Relaxed structures: Al0.625Ga0.375As/Al0.375Ga0.625As on GaAs(110)

Each layer is strained to the substrate's lattice, and an alloy is one quasirandom cell.

A superlattice of the two layers (Al32As64Ga32), relaxed in r2SCAN:
128
Lattice="7.9917 0 0 0 11.302 0 0 0 32.0405" pbc="T T T"
Al 0 -0.001 0.999
As 1.997 4.237 1.001
As 5.995 4.237 1.001
Al 0 5.653 1.004
Ga 3.996 5.653 1.003
As 1.998 9.887 1.004
As 5.994 9.887 1.004
Al 3.996 11.299 0.998
As 0 1.412 3.005
As 3.996 1.411 3.004
Al 1.999 2.828 3.006
Al 5.993 2.828 3.006
As 0 7.065 3.005
As 3.996 7.065 3.005
Al 1.999 8.473 3.006
Al 5.993 8.473 3.006
Al 0 0.003 5.013
As 1.998 4.237 5.01
As 5.994 4.237 5.01
Ga 0 5.655 5.009
Ga 3.996 5.653 5.008
As 1.996 9.887 5.006
As 5.995 9.887 5.006
Ga 3.996 11.3 5.012
As 0 1.416 7.013
As 3.996 1.414 7.013
Al 1.999 2.828 7.012
Al 5.993 2.828 7.012
As 0 7.063 7.013
As 3.996 7.063 7.012
Ga 1.999 8.477 7.01
Ga 5.993 8.477 7.01
Al 0 -0.001 9.013
As 1.997 4.237 9.015
As 5.995 4.237 9.015
Al 0 5.653 9.019
Ga 3.996 5.653 9.017
As 1.998 9.887 9.018
As 5.994 9.887 9.018
Al 3.996 11.299 9.013
As 0 1.412 11.019
As 3.996 1.411 11.018
Al 1.999 2.828 11.02
Al 5.993 2.828 11.02
As 0 7.065 11.019
As 3.996 7.065 11.02
Al 1.999 8.473 11.02
Al 5.993 8.473 11.02
Al 0 0.003 13.027
As 1.998 4.237 13.024
As 5.994 4.237 13.024
Ga 0 5.655 13.023
Ga 3.996 5.653 13.022
As 1.996 9.887 13.021
As 5.995 9.887 13.02
Ga 3.996 11.3 13.026
As 0 1.416 15.028
As 3.996 1.414 15.027
Al 1.999 2.828 15.026
Al 5.993 2.828 15.026
As 0 7.063 15.028
As 3.996 7.063 15.026
Ga 1.999 8.477 15.024
Ga 5.993 8.477 15.024
Al 7.988 -0.001 17.029
As 1.997 4.237 17.029
As 5.994 4.239 17.029
Al 3.995 5.65 17.029
Al 0.001 5.654 17.029
As 1.997 9.89 17.029
As 5.994 9.887 17.029
Ga 3.999 11.298 17.029
As 0.002 1.411 19.03
As 3.993 1.41 19.03
Al 1.998 2.828 19.032
Ga 5.992 2.821 19.032
As 3.997 7.062 19.03
As 7.991 7.064 19.03
Ga 2 8.479 19.032
Ga 5.992 8.479 19.032
Ga 7.989 -0.001 21.032
As 1.998 4.239 21.032
As 5.996 4.24 21.032
Al 0.002 5.657 21.032
Ga 3.997 5.654 21.032
As 1.999 9.891 21.032
As 5.994 9.888 21.032
Ga 3.999 11.3 21.032
As 0.002 1.411 23.034
As 3.993 1.41 23.034
Al 1.998 2.828 23.032
Ga 5.992 2.821 23.032
As 3.997 7.062 23.035
As 7.991 7.064 23.034
Ga 2 8.479 23.032
Ga 5.992 8.479 23.032
Al 7.988 -0.001 25.035
As 1.997 4.237 25.035
As 5.994 4.239 25.035
Al 3.995 5.65 25.035
Al 0.001 5.654 25.035
As 1.997 9.89 25.035
As 5.994 9.887 25.035
Ga 3.999 11.298 25.035
As 0.002 1.411 27.036
As 3.993 1.41 27.037
Al 1.998 2.828 27.038
Ga 5.992 2.821 27.038
As 3.997 7.062 27.036
As 7.991 7.064 27.036
Ga 2 8.479 27.038
Ga 5.992 8.479 27.038
Ga 7.989 -0.001 29.038
As 1.998 4.239 29.038
As 5.996 4.24 29.038
Al 0.002 5.657 29.038
Ga 3.997 5.654 29.038
As 1.999 9.891 29.038
As 5.994 9.888 29.038
Ga 3.999 11.3 29.038
As 0.002 1.411 31.04
As 3.993 1.41 31.04
Al 1.998 2.828 31.038
Ga 5.992 2.821 31.038
As 3.997 7.062 31.041
As 7.991 7.064 31.04
Ga 2 8.479 31.039
Ga 5.992 8.479 31.039
